Relaxed structures from a DFT study of interstitial H in amorphous In-Zn oxide (In:Zn = 1:2)

They can include metastable forms and reference structures, such as a clean host or a free molecule. Learned potentials proposed many of the starting structures, and made any amorphous part.

A periodic cell (HIn24O84Zn48, charge +1), relaxed in r2SCAN:
157
Lattice="12.4829 0 0 0 12.4829 0 0 0 12.4829" pbc="T T T"
Zn 2.521 0.115 0.072
O 12.313 11.859 0.114
In 4.897 7.917 0.311
O 2.511 4.457 0.449
O 11.477 2.743 0.493
O 8.052 3.71 0.624
O 9.176 6.716 0.71
In 8.463 8.966 0.652
Zn 11.303 0.825 0.822
O 11.569 8.433 0.824
O 7.462 11.086 0.85
Zn 5.554 11.418 0.824
O 9.364 0.861 0.977
O 2.115 1.802 0.986
O 2.827 7.764 0.958
O 5.037 2.761 1.124
O 12.192 5.46 1.1
O 5.764 6.032 1.112
O 2.288 10.873 1.083
Zn 9.682 2.952 1.279
In 0.75 3.578 1.259
Zn 4.281 4.602 1.342
O 5.086 9.657 1.706
H 0.225 5.917 1.832
Zn 6.761 3.107 2.005
Zn 3.728 1.736 2.19
In 0.566 11.407 2.206
O 4.696 0.009 2.437
Zn 12.405 8.038 2.443
In 8.241 12.197 2.455
O 12.166 0.746 2.682
In 9.414 6.177 2.738
O 8.416 8.809 2.718
In 3.545 10.731 2.842
O 9.729 4.043 2.92
Zn 2.799 7.329 2.867
O 3.703 5.575 3.05
O 7.435 1.546 3.137
O 1.013 6.599 3.055
Zn 6.542 9.389 3.055
Zn 5.695 6.06 3.156
O 0.635 3.645 3.337
O 12.325 9.801 3.352
O 9.81 11.342 3.428
O 6.24 4.251 3.487
Zn 1.149 1.662 3.645
O 10.875 7.384 3.611
O 1.985 11.905 3.708
Zn 5.816 0.605 3.946
O 3.003 2.414 3.856
In 10.165 9.37 3.91
O 6.769 11.239 3.88
Zn 11.326 3.682 4.041
O 5.684 7.844 3.965
O 2.936 9.011 3.953
Zn 10.925 0.207 4.126
Zn 8.716 2.699 4.099
In 2.497 4.461 4.324
O 8.346 6.244 4.449
Zn 12.359 6.236 4.579
O 10.486 2.033 4.72
Zn 1.154 9.327 4.777
Zn 7.01 7.302 5.288
Zn 4.354 8.532 5.307
O 5.341 1.581 5.543
In 5.916 3.745 5.456
O 10.968 4.993 5.504
Zn 1.312 12.139 5.557
O 1.024 1.675 5.664
Zn 7.098 10.803 5.685
O 7.945 3.155 5.819
O 0.455 7.778 5.757
O 11.707 12.149 5.828
O 1.267 5.176 5.851
In 3.148 1.908 6.013
O 3.869 3.956 6.043
O 10.357 9.412 6.038
In 8.877 5.171 6.168
O 7.158 8.986 6.265
O 6.651 5.63 6.383
O 3.807 7.039 6.385
O 1.138 10.37 6.419
In 11.51 1.617 6.564
Zn 11.258 7.649 6.574
O 4.663 9.992 6.627
O 3.193 12.366 6.556
Zn 7.917 1.47 6.857
Zn 5.131 12.476 6.874
Zn 12.21 4.764 7.008
Zn 11.679 10.617 6.963
O 7.094 12.168 7.011
In 1.862 6.864 7.058
Zn 8.847 8.786 7.137
O 9.619 6.986 7.237
Zn 5.234 6.318 7.459
In 2.856 10.418 7.549
O 9.744 1.309 7.625
O 11.892 3.178 7.954
Zn 3.356 4.233 7.958
Zn 6.024 9.461 7.977
O 2.665 2.399 8.153
O 8.91 4.667 8.241
O 12.278 6.469 8.257
O 2.114 8.518 8.523
O 5.061 0.806 8.693
O 7.396 2.086 8.73
Zn 9.272 2.898 8.706
O 5.238 4.574 8.665
O 2.495 5.727 8.806
O 5.482 7.708 8.857
O 8.213 9.117 8.91
O 11.654 10.173 8.864
Zn 5.564 2.645 9.049
O 12.164 0.5 9.096
In 0.841 2.24 9.148
Zn 7.181 4.966 9.145
In 9.937 6.312 9.23
Zn 10.278 0.664 9.44
Zn 3.33 0.815 9.401
O 2.716 11.331 9.401
In 6.979 12.473 9.351
O 5.95 10.657 9.514
In 0.237 8.383 9.595
In 3.563 7.521 9.732
Zn 0.706 5.393 9.833
In 9.788 9.92 9.92
O 8.966 11.9 10.031
Zn 7.038 8.073 10.081
O 8.049 6.393 10.239
O 10.731 7.989 10.338
In 0.745 11.638 10.255
O 9.781 2.346 10.525
Zn 4.356 10.827 10.539
O 4.211 2.745 10.729
O 0.796 3.621 10.694
O 10.983 5.259 10.711
O 1.895 0.962 10.77
Zn 4.788 4.62 10.753
O 6.712 4.183 10.918
O 0.898 6.912 11.078
Zn 11.252 3.427 11.157
O 3.841 9.066 11.224
O 0.728 9.768 11.156
O 4.096 6.285 11.329
O 7.003 0.944 11.379
Zn 7.954 2.655 11.355
Zn 2.48 2.838 11.654
Zn 5.263 1.605 11.977
O 6.874 8.131 12.041
O 9.688 10.208 12.011
O 4.393 12.233 11.977
Zn 8.543 12.182 11.998
In 11.288 6.758 12.133
In 7.501 5.701 12.26
Zn 2.252 6.252 12.305
Zn 2.21 9.308 12.354
Zn 11.607 10.07 12.396

A periodic cell (HIn24O84Zn48, charge +1), relaxed in HSE06:
157
Lattice="12.4829 0 0 0 12.4829 0 0 0 12.4829" pbc="T T T"
Zn 2.49 0.099 0.049
O 12.293 11.83 0.231
In 4.895 7.921 0.294
O 2.492 4.46 0.443
O 11.485 2.747 0.507
O 8.046 3.703 0.625
O 9.147 6.705 0.739
In 8.457 8.957 0.655
O 11.574 8.418 0.783
Zn 5.544 11.419 0.838
Zn 11.31 0.834 0.875
O 2.841 7.771 0.934
O 7.46 11.102 0.867
O 9.367 0.851 1
O 2.099 1.804 0.962
O 5.024 2.752 1.132
O 12.187 5.464 1.09
O 5.749 6.032 1.091
O 2.286 10.873 1.09
Zn 9.677 2.948 1.283
In 0.746 3.595 1.27
Zn 4.263 4.591 1.341
O 5.078 9.651 1.703
H 0.214 5.931 1.816
Zn 6.748 3.098 2.009
Zn 3.7 1.719 2.18
In 0.572 11.413 2.231
O 4.674 -0.001 2.446
Zn 12.357 8.057 2.432
In 8.242 12.19 2.469
O 12.17 0.745 2.733
O 8.422 8.852 2.711
In 9.421 6.165 2.752
Zn 2.774 7.323 2.837
In 3.537 10.716 2.83
O 9.726 4.041 2.924
O 3.681 5.568 3.047
O 0.985 6.625 3.017
O 7.444 1.541 3.14
Zn 5.673 6.06 3.135
Zn 6.537 9.397 3.051
O 0.63 3.668 3.338
O 12.297 9.813 3.353
O 6.232 4.256 3.488
O 9.751 11.357 3.532
O 10.852 7.399 3.61
Zn 1.121 1.696 3.675
O 1.989 11.856 3.723
Zn 5.817 0.6 3.939
O 2.987 2.414 3.853
O 2.933 9 3.935
In 10.155 9.379 3.924
O 6.753 11.242 3.884
O 5.697 7.836 3.961
Zn 8.719 2.696 4.114
Zn 11.316 3.688 4.056
Zn 10.924 0.205 4.16
In 2.51 4.45 4.332
O 8.364 6.242 4.459
Zn 12.383 6.251 4.565
O 10.491 2.041 4.749
Zn 1.151 9.328 4.764
Zn 7.023 7.307 5.281
Zn 4.34 8.502 5.285
In 5.923 3.752 5.448
O 5.34 1.595 5.531
O 10.967 5.019 5.502
Zn 1.323 12.142 5.563
O 1.037 1.671 5.68
Zn 7.12 10.814 5.682
O 7.942 3.169 5.825
O 1.281 5.185 5.831
O 0.463 7.777 5.757
O 11.721 12.159 5.859
In 3.155 1.902 6.001
O 3.877 3.94 6.033
O 10.367 9.395 6.046
In 8.874 5.18 6.178
O 7.182 8.997 6.264
O 6.649 5.632 6.372
O 3.794 7.029 6.389
O 1.153 10.368 6.415
In 11.517 1.617 6.577
Zn 11.264 7.633 6.578
O 4.658 9.955 6.609
O 3.22 12.372 6.556
Zn 5.151 0.043 6.891
Zn 7.932 1.481 6.873
Zn 12.219 4.771 6.989
Zn 11.689 10.602 6.954
O 7.103 12.179 7.009
In 1.859 6.863 7.06
Zn 8.854 8.772 7.152
O 9.626 6.975 7.259
Zn 5.229 6.313 7.45
In 2.878 10.408 7.511
O 9.756 1.333 7.636
O 11.931 3.176 7.932
Zn 3.362 4.22 7.95
Zn 6.019 9.453 7.959
O 2.664 2.387 8.147
O 8.901 4.679 8.247
O 12.307 6.471 8.243
O 2.115 8.513 8.527
O 5.08 0.809 8.72
O 7.408 2.079 8.745
Zn 9.27 2.913 8.717
O 5.243 4.565 8.66
O 2.511 5.726 8.791
O 5.488 7.704 8.854
O 8.247 9.102 8.932
O 11.671 10.177 8.873
O 12.166 0.505 9.079
In 0.847 2.231 9.138
Zn 5.582 2.643 9.084
Zn 7.178 4.973 9.161
In 9.914 6.321 9.249
Zn 10.276 0.678 9.446
Zn 3.33 0.814 9.38
O 2.74 11.318 9.352
In 6.994 12.471 9.356
O 5.967 10.663 9.49
In 0.248 8.376 9.602
In 3.572 7.529 9.716
Zn 0.726 5.394 9.815
In 9.803 9.922 9.928
O 8.978 11.898 10.041
Zn 7.041 8.079 10.089
In 0.77 11.6 10.135
O 8.043 6.391 10.269
O 10.748 7.987 10.319
O 9.789 2.357 10.528
Zn 4.377 10.828 10.524
O 1.876 0.919 10.741
O 4.196 2.752 10.736
O 0.792 3.611 10.669
Zn 4.782 4.627 10.737
O 10.961 5.266 10.714
O 6.705 4.184 10.925
O 0.892 6.906 11.066
O 0.732 9.8 11.137
Zn 11.261 3.436 11.168
O 3.847 9.068 11.206
O 4.088 6.296 11.306
O 6.998 0.944 11.374
Zn 7.952 2.651 11.355
Zn 2.462 2.828 11.652
Zn 5.246 1.597 11.974
O 6.866 8.155 12.05
O 9.674 10.179 12.006
O 4.385 12.226 11.974
Zn 8.534 12.184 12.012
In 11.298 6.752 12.119
In 7.497 5.685 12.277
Zn 2.26 6.26 12.29
Zn 2.224 9.331 12.341
Zn 11.6 10.075 12.389

A periodic cell (HIn24O84Zn48, net moment 1 μB), relaxed in r2SCAN:
157
Lattice="12.4829 0 0 0 12.4829 0 0 0 12.4829" pbc="T T T"
Zn 2.662 0.052 0.149
H 0.648 6.058 0.117
O 12.204 11.898 0.091
In 4.841 7.91 0.294
O 11.689 2.962 0.614
O 8.186 3.803 0.643
O 2.433 4.425 0.644
In 8.252 9.027 0.629
O 11.632 8.384 0.738
O 9.382 0.798 0.824
O 8.884 6.88 0.76
O 7.44 11.088 0.81
Zn 5.548 11.398 0.825
Zn 11.298 1.031 0.861
O 2.805 7.718 0.935
O 2.258 10.776 1.011
O 5.143 2.775 1.143
O 5.714 6.037 1.137
O 2.236 1.602 1.18
Zn 9.999 3.667 1.255
Zn 4.296 4.556 1.421
O 11.066 5.508 1.394
In 0.483 4.584 1.548
O 5.103 9.62 1.707
Zn 6.89 3.139 2.007
In 0.531 11.4 2.113
Zn 3.895 1.69 2.222
In 8.292 12.252 2.35
Zn 12.322 7.896 2.402
O 4.741 12.391 2.463
O 12.188 0.759 2.644
O 8.405 8.892 2.705
In 9.472 6.214 2.771
Zn 2.749 7.262 2.831
In 3.504 10.638 2.784
O 0.957 6.406 2.87
O 7.433 1.528 3.116
O 9.639 4.038 3.133
O 3.705 5.566 3.098
Zn 6.537 9.415 3.118
Zn 5.705 6.079 3.175
O 12.332 9.736 3.233
O 9.918 11.436 3.246
Zn 1.264 1.747 3.27
O 0.615 3.696 3.414
O 6.234 4.255 3.474
O 1.974 11.807 3.621
O 3.063 2.404 3.841
O 10.862 7.458 3.772
In 10.152 9.488 3.783
O 2.894 8.914 3.909
O 6.892 11.239 3.901
Zn 5.871 0.52 3.97
O 5.687 7.855 3.98
Zn 10.986 0.25 4.1
Zn 8.717 2.607 4.12
Zn 11.305 3.622 4.151
In 2.59 4.402 4.399
Zn 0.06 6.061 4.55
O 8.357 6.292 4.466
Zn 1.113 9.294 4.718
O 10.481 1.996 4.806
Zn 6.988 7.293 5.322
Zn 4.305 8.494 5.304
In 5.937 3.689 5.433
Zn 1.292 12.116 5.427
O 5.361 1.544 5.522
O 10.996 5.035 5.539
O 1.04 1.622 5.558
O 0.43 7.706 5.675
Zn 7.16 10.789 5.718
O 7.954 3.119 5.84
O 11.7 12.099 5.787
O 1.303 5.119 5.879
Zn 11.001 7.56 5.928
O 10.247 9.452 5.906
In 3.123 1.839 5.989
O 3.911 3.872 6.069
In 8.851 5.139 6.153
O 3.788 6.923 6.279
O 7.129 8.976 6.294
O 1.134 10.359 6.339
O 6.634 5.594 6.378
O 3.25 12.312 6.485
In 11.611 1.55 6.587
O 4.587 9.904 6.644
Zn 5.151 0.011 6.902
Zn 8.026 1.432 6.875
Zn 11.658 10.53 6.871
In 1.849 6.881 7.019
O 7.112 12.171 7.023
Zn 12.206 4.778 7.063
Zn 8.852 8.758 7.126
O 9.644 6.97 7.156
Zn 5.187 6.272 7.448
O 9.834 1.277 7.65
In 2.806 10.469 7.557
O 11.944 3.14 7.956
Zn 3.368 4.159 7.957
Zn 5.962 9.414 7.972
O 2.671 2.343 8.153
O 8.955 4.639 8.238
O 12.287 6.365 8.344
O 2.087 8.545 8.427
O 5.087 0.862 8.721
O 7.511 2.053 8.728
Zn 9.395 2.883 8.732
O 5.276 4.517 8.684
O 2.559 5.7 8.695
O 11.534 10.065 8.733
Zn 5.705 2.655 8.905
O 5.4 7.647 8.855
O 8.173 9.051 8.889
O 12.222 0.467 9.127
In 10.051 6.28 9.139
In 0.876 2.235 9.202
Zn 7.246 4.904 9.212
O 2.719 11.412 9.422
In 6.991 12.469 9.366
Zn 10.337 0.631 9.468
In 0.197 8.405 9.502
O 5.923 10.674 9.457
Zn 3.404 0.958 9.595
Zn 0.798 5.417 9.821
In 3.445 7.47 9.754
In 9.751 9.869 9.876
Zn 7.006 7.963 10.012
O 8.986 11.872 9.987
O 8.117 6.345 10.257
O 10.722 7.956 10.326
In 0.789 11.708 10.413
Zn 4.338 10.788 10.504
O 9.906 2.355 10.56
O 0.852 3.672 10.691
Zn 4.741 4.486 10.748
O 11.018 5.3 10.765
O 1.401 7.073 10.761
O 1.87 0.997 10.9
O 4.03 2.689 10.872
O 6.7 4.101 10.96
O 0.63 9.774 11.105
Zn 11.37 3.463 11.22
O 3.794 9.045 11.203
O 4.082 6.177 11.342
O 7.039 0.962 11.37
Zn 8.106 2.601 11.489
Zn 5.304 1.643 11.949
O 6.749 8.141 11.942
Zn 8.609 12.127 11.942
O 4.46 12.211 11.936
Zn 2.284 2.762 11.982
O 9.619 10.116 11.968
In 10.805 6.802 12.191
In 7.386 5.696 12.255
Zn 2.301 6.172 12.255
Zn 2.109 9.207 12.273
Zn 11.527 10.077 12.39

A periodic cell (HIn24O84Zn48, net moment 1 μB), relaxed in HSE06:
157
Lattice="12.4829 0 0 0 12.4829 0 0 0 12.4829" pbc="T T T"
Zn 2.558 0.013 0.029
In 4.878 7.947 0.281
O 12.158 11.786 0.31
O 12.027 8.135 0.447
O 8.137 3.802 0.649
In 8.216 9.074 0.646
O 11.656 2.901 0.65
O 2.303 4.492 0.654
O 8.856 6.882 0.81
O 7.44 11.137 0.794
Zn 5.523 11.43 0.827
O 2.856 7.746 0.899
O 9.392 0.779 0.965
Zn 11.321 0.964 0.958
O 2.294 10.79 1.041
O 2.19 1.575 1.062
O 5.66 6.045 1.117
O 5.066 2.762 1.165
Zn 9.939 3.555 1.264
O 11.067 5.466 1.303
Zn 4.231 4.519 1.465
In 0.422 4.515 1.589
O 5.119 9.627 1.689
Zn 6.831 3.099 2.009
Zn 3.748 1.648 2.194
In 0.576 11.418 2.179
Zn 12.266 7.872 2.31
In 8.261 12.208 2.423
O 4.683 12.398 2.452
O 8.394 9.003 2.7
O 12.194 0.749 2.78
In 9.505 6.125 2.756
O 0.938 6.385 2.775
Zn 2.717 7.242 2.777
In 3.522 10.612 2.791
O 7.41 1.52 3.133
O 9.648 3.987 3.135
O 3.682 5.554 3.113
Zn 6.512 9.42 3.135
Zn 5.69 6.077 3.151
O 12.274 9.71 3.168
O 0.57 3.757 3.506
O 6.214 4.257 3.465
Zn 1.133 1.797 3.55
O 9.709 11.465 3.618
O 10.84 7.465 3.661
O 1.978 11.674 3.704
In 10.148 9.488 3.805
Zn 5.811 0.543 3.949
O 3.004 2.394 3.863
O 2.897 8.869 3.881
O 6.782 11.251 3.895
O 5.706 7.831 3.99
Zn 8.718 2.559 4.142
Zn 10.973 0.237 4.203
Zn 11.253 3.624 4.241
In 2.631 4.391 4.443
Zn 0.182 6.018 4.51
O 8.419 6.287 4.459
Zn 1.098 9.263 4.669
O 10.482 1.997 4.918
Zn 7.071 7.337 5.286
Zn 4.285 8.417 5.277
In 5.943 3.69 5.411
O 5.341 1.565 5.527
O 11.005 5.118 5.543
Zn 1.328 12.079 5.495
O 1.059 1.608 5.639
O 0.443 7.651 5.635
Zn 7.25 10.835 5.673
O 7.945 3.126 5.844
Zn 10.979 7.434 5.825
O 1.348 5.096 5.928
O 10.344 9.37 5.917
O 11.766 12.08 5.861
In 3.144 1.838 6.032
O 3.93 3.874 6.091
In 8.823 5.136 6.162
O 6.645 5.604 6.313
O 7.242 9.019 6.262
O 1.17 10.268 6.348
O 3.748 6.926 6.373
O 3.278 12.298 6.473
O 4.637 9.835 6.599
In 11.621 1.495 6.691
Zn 5.18 0.025 6.906
Zn 8.044 1.437 6.884
Zn 11.699 10.463 6.874
Zn 12.21 4.769 7.048
O 7.132 12.181 7.015
In 1.803 6.873 7.072
Zn 8.93 8.76 7.148
O 9.638 6.942 7.154
Zn 5.233 6.262 7.404
In 2.885 10.4 7.474
O 9.818 1.272 7.696
Zn 6.054 9.437 7.918
O 11.94 3.161 7.977
Zn 3.318 4.224 7.971
O 2.667 2.381 8.158
O 8.926 4.645 8.245
O 12.318 6.397 8.353
O 2.103 8.498 8.506
O 5.097 0.878 8.721
O 7.516 2.052 8.745
Zn 9.402 2.897 8.739
O 5.271 4.522 8.654
Zn 5.72 2.667 8.793
O 2.5 5.733 8.831
O 5.529 7.651 8.801
O 11.622 10.164 8.815
O 8.263 9.085 8.909
O 12.196 0.509 8.983
In 10.046 6.276 9.113
In 0.881 2.239 9.209
Zn 7.247 4.946 9.244
O 2.79 11.356 9.297
In 7.006 0.006 9.384
O 5.97 10.692 9.412
Zn 10.324 0.641 9.51
In 0.195 8.398 9.48
Zn 3.412 0.987 9.591
In 3.609 7.492 9.665
Zn 0.664 5.384 9.884
Zn 7.095 7.986 10.016
In 9.793 9.898 9.953
In 0.814 11.589 10.031
O 8.995 11.879 10.11
O 8.17 6.348 10.317
O 10.743 7.942 10.27
Zn 4.377 10.797 10.453
O 9.868 2.361 10.58
O 0.813 3.623 10.726
Zn 4.723 4.456 10.697
O 11.039 5.284 10.722
O 1.799 0.863 10.772
O 3.953 2.693 10.889
O 6.676 4.149 10.96
O 0.725 9.8 11.041
O 1.099 6.991 11.1
O 3.836 9.031 11.147
O 4.166 6.214 11.238
Zn 11.337 3.439 11.266
O 6.995 1.012 11.374
Zn 8.032 2.671 11.435
H 0.549 7.411 11.827
O 6.771 8.159 11.941
O 4.431 12.196 11.898
Zn 5.226 1.636 11.964
Zn 2.233 2.778 11.986
O 9.733 9.931 12.039
Zn 8.552 12.279 12.008
In 10.654 6.766 12.144
In 7.348 5.702 12.294
Zn 2.502 6.173 12.268
Zn 2.205 9.303 12.265
Zn 11.649 9.976 12.395

A periodic cell (HIn24O84Zn48, charge -1), relaxed in r2SCAN:
157
Lattice="12.4829 0 0 0 12.4829 0 0 0 12.4829" pbc="T T T"
H 0.493 5.894 0.064
O 12.2 11.907 0.079
Zn 2.682 0.05 0.153
In 4.848 7.89 0.276
O 11.672 2.978 0.625
O 8.192 3.783 0.64
O 2.499 4.414 0.632
In 8.278 9.001 0.623
O 8.873 6.878 0.741
O 9.371 0.787 0.803
Zn 11.283 1.049 0.842
O 11.562 8.409 0.792
O 7.445 11.065 0.82
Zn 5.555 11.371 0.824
O 2.811 7.724 0.934
O 2.254 10.775 1.003
O 5.176 2.753 1.149
O 5.747 6.019 1.121
O 2.25 1.586 1.189
Zn 10 3.708 1.297
Zn 4.309 4.554 1.39
In 0.489 4.663 1.497
O 11 5.521 1.524
O 5.096 9.608 1.714
Zn 6.911 3.145 2.022
In 0.528 11.401 2.105
Zn 3.922 1.694 2.228
In 8.29 12.251 2.338
Zn 12.314 7.903 2.423
O 4.746 12.381 2.463
O 12.182 0.76 2.623
O 8.415 8.868 2.708
In 9.434 6.249 2.793
Zn 2.759 7.266 2.827
In 3.502 10.634 2.78
O 0.965 6.439 2.904
O 7.433 1.514 3.124
Zn 1.272 1.793 3.122
O 3.714 5.571 3.093
Zn 6.546 9.405 3.106
O 9.571 4.034 3.172
Zn 5.704 6.071 3.162
O 12.331 9.751 3.247
O 9.922 11.44 3.228
O 0.607 3.716 3.356
O 6.242 4.254 3.488
O 1.973 11.806 3.61
O 3.043 2.408 3.824
O 10.857 7.476 3.812
In 10.151 9.5 3.79
O 2.891 8.918 3.91
O 6.897 11.225 3.903
Zn 5.875 0.507 3.971
O 5.694 7.847 3.972
Zn 10.985 0.261 4.083
Zn 8.704 2.588 4.146
Zn 11.293 3.639 4.103
In 2.571 4.41 4.373
O 8.36 6.317 4.506
Zn 0.037 6.075 4.56
Zn 1.113 9.295 4.724
O 10.489 2.005 4.789
Zn 6.96 7.284 5.344
Zn 4.306 8.492 5.288
In 5.931 3.693 5.447
Zn 1.264 12.142 5.394
O 5.355 1.55 5.505
O 10.999 5.021 5.538
O 1.029 1.628 5.581
O 0.425 7.719 5.704
Zn 7.146 10.787 5.723
O 11.673 12.107 5.778
O 7.945 3.119 5.859
O 1.295 5.124 5.867
Zn 10.994 7.583 5.944
O 10.227 9.469 5.914
In 3.104 1.844 5.967
O 3.897 3.869 6.051
In 8.865 5.134 6.162
O 3.807 6.907 6.246
O 7.121 8.974 6.304
O 1.127 10.395 6.319
O 6.635 5.589 6.4
O 3.267 12.329 6.491
In 11.599 1.566 6.572
O 4.573 9.906 6.615
Zn 5.158 0.063 6.915
Zn 8.021 1.443 6.897
Zn 11.655 10.542 6.867
In 1.877 6.878 6.998
O 7.112 12.176 7.02
Zn 12.201 4.79 7.076
Zn 8.844 8.75 7.134
O 9.658 6.969 7.18
Zn 5.174 6.264 7.462
In 2.799 10.489 7.538
O 9.835 1.279 7.651
Zn 5.933 9.417 7.949
O 11.937 3.139 7.952
Zn 3.405 4.131 7.957
O 2.668 2.335 8.156
O 8.964 4.628 8.239
O 12.281 6.318 8.398
O 2.1 8.56 8.378
O 5.102 0.854 8.748
O 7.518 2.041 8.749
O 5.281 4.508 8.684
O 2.6 5.698 8.658
O 11.536 10.028 8.714
Zn 9.399 2.878 8.762
O 5.382 7.67 8.833
O 8.189 9.043 8.9
O 12.237 0.453 9.139
Zn 5.724 2.644 9.094
In 0.867 2.238 9.196
Zn 7.235 4.9 9.175
In 10.03 6.278 9.179
O 5.927 10.659 9.445
O 2.715 11.417 9.421
In 7.008 12.448 9.359
Zn 10.347 0.609 9.458
In 0.216 8.389 9.498
Zn 3.397 0.951 9.572
Zn 0.915 5.427 9.812
In 3.44 7.498 9.752
In 9.776 9.837 9.881
Zn 6.972 7.998 10.011
O 8.999 11.843 9.967
O 8.044 6.357 10.223
O 10.753 7.934 10.364
In 0.802 11.722 10.448
Zn 4.347 10.799 10.496
O 9.937 2.307 10.564
O 0.845 3.692 10.67
O 1.461 7.116 10.71
O 4.093 2.697 10.848
Zn 4.763 4.523 10.766
O 10.778 5.237 10.848
O 1.892 1.022 10.909
O 6.725 4.05 10.931
O 0.623 9.778 11.11
Zn 11.376 3.467 11.231
O 3.801 9.07 11.205
O 4.133 6.216 11.324
O 7.055 0.932 11.368
Zn 8.154 2.555 11.516
O 6.74 8.201 11.934
Zn 8.621 12.086 11.932
O 4.475 12.206 11.942
Zn 5.331 1.632 11.964
Zn 2.315 2.787 11.984
O 9.62 10.13 11.965
In 7.422 5.663 12.224
Zn 2.278 6.189 12.264
In 10.88 6.749 12.252
Zn 2.115 9.2 12.261
Zn 11.528 10.074 12.388

A periodic cell (HIn24O84Zn48, charge -1), relaxed in HSE06:
157
Lattice="12.4829 0 0 0 12.4829 0 0 0 12.4829" pbc="T T T"
H 0.465 5.857 0.031
O 12.217 11.888 0.105
Zn 2.689 0.045 0.15
In 4.85 7.89 0.256
O 11.663 2.979 0.63
O 8.184 3.778 0.636
O 2.487 4.418 0.625
In 8.272 9.004 0.623
O 11.602 8.389 0.749
O 9.39 0.747 0.822
O 8.857 6.876 0.757
O 7.448 11.07 0.834
Zn 5.553 11.363 0.843
Zn 11.296 1.04 0.852
O 2.829 7.725 0.92
O 2.258 10.772 1.005
O 5.743 6.015 1.1
O 2.247 1.581 1.186
O 5.166 2.744 1.162
Zn 9.993 3.717 1.298
Zn 4.296 4.545 1.388
In 0.478 4.682 1.491
O 10.988 5.53 1.525
O 5.09 9.599 1.716
Zn 6.9 3.137 2.029
In 0.545 11.4 2.109
Zn 3.908 1.679 2.235
In 8.296 12.243 2.346
Zn 12.283 7.913 2.415
O 4.729 12.368 2.475
O 12.191 0.742 2.637
O 8.422 8.9 2.694
In 9.44 6.242 2.803
Zn 2.75 7.258 2.807
In 3.498 10.616 2.771
O 0.953 6.454 2.878
O 7.447 1.506 3.122
Zn 1.255 1.826 3.105
O 3.702 5.56 3.092
Zn 5.69 6.068 3.145
Zn 6.544 9.405 3.105
O 9.567 4.038 3.17
O 12.307 9.765 3.234
O 0.599 3.744 3.346
O 9.863 11.456 3.335
O 6.243 4.258 3.496
O 1.972 11.75 3.621
O 3.028 2.413 3.826
O 10.841 7.493 3.798
In 10.142 9.508 3.8
O 2.887 8.907 3.895
O 6.88 11.221 3.909
Zn 5.884 0.499 3.968
O 5.704 7.838 3.974
Zn 11.001 0.261 4.105
Zn 11.284 3.655 4.109
Zn 8.709 2.592 4.154
In 2.582 4.403 4.38
O 8.379 6.321 4.515
Zn 0.07 6.083 4.552
Zn 1.109 9.301 4.712
O 10.5 2.015 4.795
Zn 6.972 7.289 5.342
Zn 4.294 8.474 5.277
In 5.936 3.695 5.446
Zn 1.268 12.143 5.398
O 5.353 1.56 5.493
O 11 5.048 5.533
O 1.037 1.626 5.585
O 0.426 7.715 5.703
Zn 7.168 10.797 5.726
O 11.684 12.119 5.807
O 7.945 3.131 5.862
O 1.31 5.131 5.855
Zn 10.982 7.566 5.926
O 10.229 9.456 5.913
In 3.102 1.84 5.959
O 3.903 3.853 6.044
In 8.86 5.144 6.171
O 3.798 6.897 6.246
O 7.129 8.984 6.308
O 1.133 10.392 6.316
O 6.633 5.59 6.396
O 3.279 12.34 6.505
In 11.604 1.576 6.565
O 4.545 9.88 6.614
Zn 5.169 0.111 6.933
Zn 8.034 1.452 6.911
Zn 11.658 10.53 6.866
In 1.879 6.882 6.994
O 7.117 12.188 7.018
Zn 12.204 4.801 7.066
Zn 8.845 8.738 7.145
O 9.659 6.961 7.192
Zn 5.168 6.264 7.46
In 2.797 10.489 7.528
O 9.853 1.301 7.656
O 11.973 3.134 7.926
Zn 5.914 9.412 7.938
Zn 3.411 4.12 7.953
O 2.661 2.329 8.157
O 8.962 4.641 8.242
O 12.272 6.31 8.405
O 2.088 8.553 8.375
O 2.604 5.699 8.642
O 5.283 4.501 8.68
O 11.524 10.008 8.715
O 5.119 0.862 8.771
O 7.53 2.034 8.761
Zn 9.395 2.89 8.767
O 5.375 7.669 8.836
O 8.208 9.031 8.916
O 12.241 0.458 9.178
In 0.867 2.232 9.188
Zn 5.746 2.644 9.16
Zn 7.233 4.917 9.176
In 10.024 6.284 9.189
O 5.936 10.669 9.425
O 2.719 11.411 9.404
In 7.018 12.446 9.36
Zn 10.342 0.619 9.461
In 0.213 8.384 9.501
Zn 3.395 0.949 9.552
In 3.432 7.504 9.744
Zn 0.927 5.428 9.799
In 9.779 9.834 9.885
Zn 6.968 8.004 10.019
O 9.003 11.838 9.973
O 8.033 6.359 10.247
O 10.757 7.927 10.361
In 0.823 11.722 10.44
Zn 4.36 10.802 10.485
O 9.941 2.317 10.563
O 0.836 3.682 10.649
Zn 4.764 4.54 10.75
O 1.464 7.116 10.701
O 1.905 1.008 10.905
O 4.102 2.708 10.852
O 6.725 4.05 10.924
O 10.734 5.242 10.865
O 0.632 9.791 11.089
Zn 11.379 3.483 11.236
O 3.805 9.069 11.19
O 4.134 6.231 11.307
O 7.056 0.937 11.363
Zn 8.153 2.56 11.499
O 6.733 8.237 11.942
Zn 8.612 12.085 11.938
O 4.484 12.198 11.948
Zn 5.324 1.624 11.971
Zn 2.315 2.786 11.979
O 9.617 10.107 11.962
In 7.429 5.648 12.231
Zn 2.124 9.205 12.249
Zn 2.286 6.195 12.258
In 10.858 6.749 12.254
Zn 11.531 10.066 12.371
